Relaxed surfaces of FeRh3Al4 (Im-3m)

Miller indices refer to the conventional cell with roughly a = 5.9 Å. A slab's termination, or an adsorbate's site, needn't be the most stable one. Unless it was free, the lattice is the bulk crystal's, which may come from another functional.

A (110) slab (48 Al, 12 Fe and 36 Rh atoms), relaxed in r2SCAN with the first 32 atoms held:
96
Lattice="8.3335 0 0 0 11.7854 0 0 0 24.7569" pbc="T T F"
Rh 2.083 0 11.337
Rh 6.25 0 11.337
Al 0 1.473 11.337
Al 4.167 1.473 11.337
Rh 2.083 2.946 11.337
Rh 6.25 2.946 11.337
Al 0 4.42 11.337
Al 4.167 4.42 11.337
Rh 2.083 5.893 11.337
Rh 6.25 5.893 11.337
Al 0 7.366 11.337
Al 4.167 7.366 11.337
Rh 2.083 8.839 11.337
Rh 6.25 8.839 11.337
Al 0 10.312 11.337
Al 4.167 10.312 11.337
Fe 0 0 13.42
Rh 4.167 0 13.42
Al 2.083 1.473 13.42
Al 6.25 1.473 13.42
Rh 0 2.946 13.42
Fe 4.167 2.946 13.42
Al 2.083 4.42 13.42
Al 6.25 4.42 13.42
Fe 0 5.893 13.42
Rh 4.167 5.893 13.42
Al 2.083 7.366 13.42
Al 6.25 7.366 13.42
Rh 0 8.839 13.42
Fe 4.167 8.839 13.42
Al 2.083 10.312 13.42
Al 6.25 10.312 13.42
Rh 2.062 0 7.215
Rh 6.271 0 7.215
Al 4.167 1.423 7.155
Al 0 1.523 7.155
Rh 2.104 2.946 7.215
Rh 6.229 2.946 7.215
Al 0 4.37 7.154
Al 4.167 4.469 7.154
Rh 2.062 5.893 7.215
Rh 6.271 5.893 7.215
Al 4.167 7.316 7.155
Al 0 7.416 7.155
Rh 2.104 8.839 7.215
Rh 6.229 8.839 7.215
Al 0 10.263 7.154
Al 4.167 10.362 7.154
Al 2.083 1.473 9.222
Al 6.25 1.473 9.222
Al 2.083 4.42 9.222
Al 6.25 4.42 9.222
Al 2.083 7.366 9.222
Al 6.25 7.366 9.222
Al 2.083 10.312 9.222
Al 6.25 10.312 9.222
Rh 0 -0.001 9.287
Fe 4.167 0 9.273
Fe 0 2.946 9.273
Rh 4.167 2.947 9.287
Rh 0 5.892 9.287
Fe 4.167 5.893 9.273
Fe 0 8.839 9.273
Rh 4.167 8.84 9.287
Rh 2.149 0 15.527
Rh 6.184 0 15.527
Al 0 1.394 15.461
Al 4.167 1.553 15.461
Rh 2.017 2.947 15.527
Rh 6.316 2.947 15.527
Al 4.167 4.339 15.462
Al 0 4.5 15.462
Rh 2.149 5.892 15.527
Rh 6.184 5.892 15.527
Al 0 7.286 15.461
Al 4.167 7.445 15.461
Rh 2.017 8.839 15.527
Rh 6.316 8.839 15.527
Al 4.167 10.232 15.462
Al 0 10.393 15.462
Rh 0 0.004 17.53
Rh 4.167 2.943 17.53
Rh 0 5.896 17.53
Rh 4.167 8.835 17.53
Fe 4.167 0 17.608
Fe 0 2.946 17.608
Fe 4.167 5.893 17.608
Fe 0 8.839 17.608
Al 2.083 1.473 17.723
Al 6.25 1.473 17.723
Al 2.083 4.42 17.73
Al 6.25 4.42 17.73
Al 2.083 7.366 17.723
Al 6.25 7.366 17.723
Al 2.083 10.312 17.73
Al 6.25 10.312 17.73
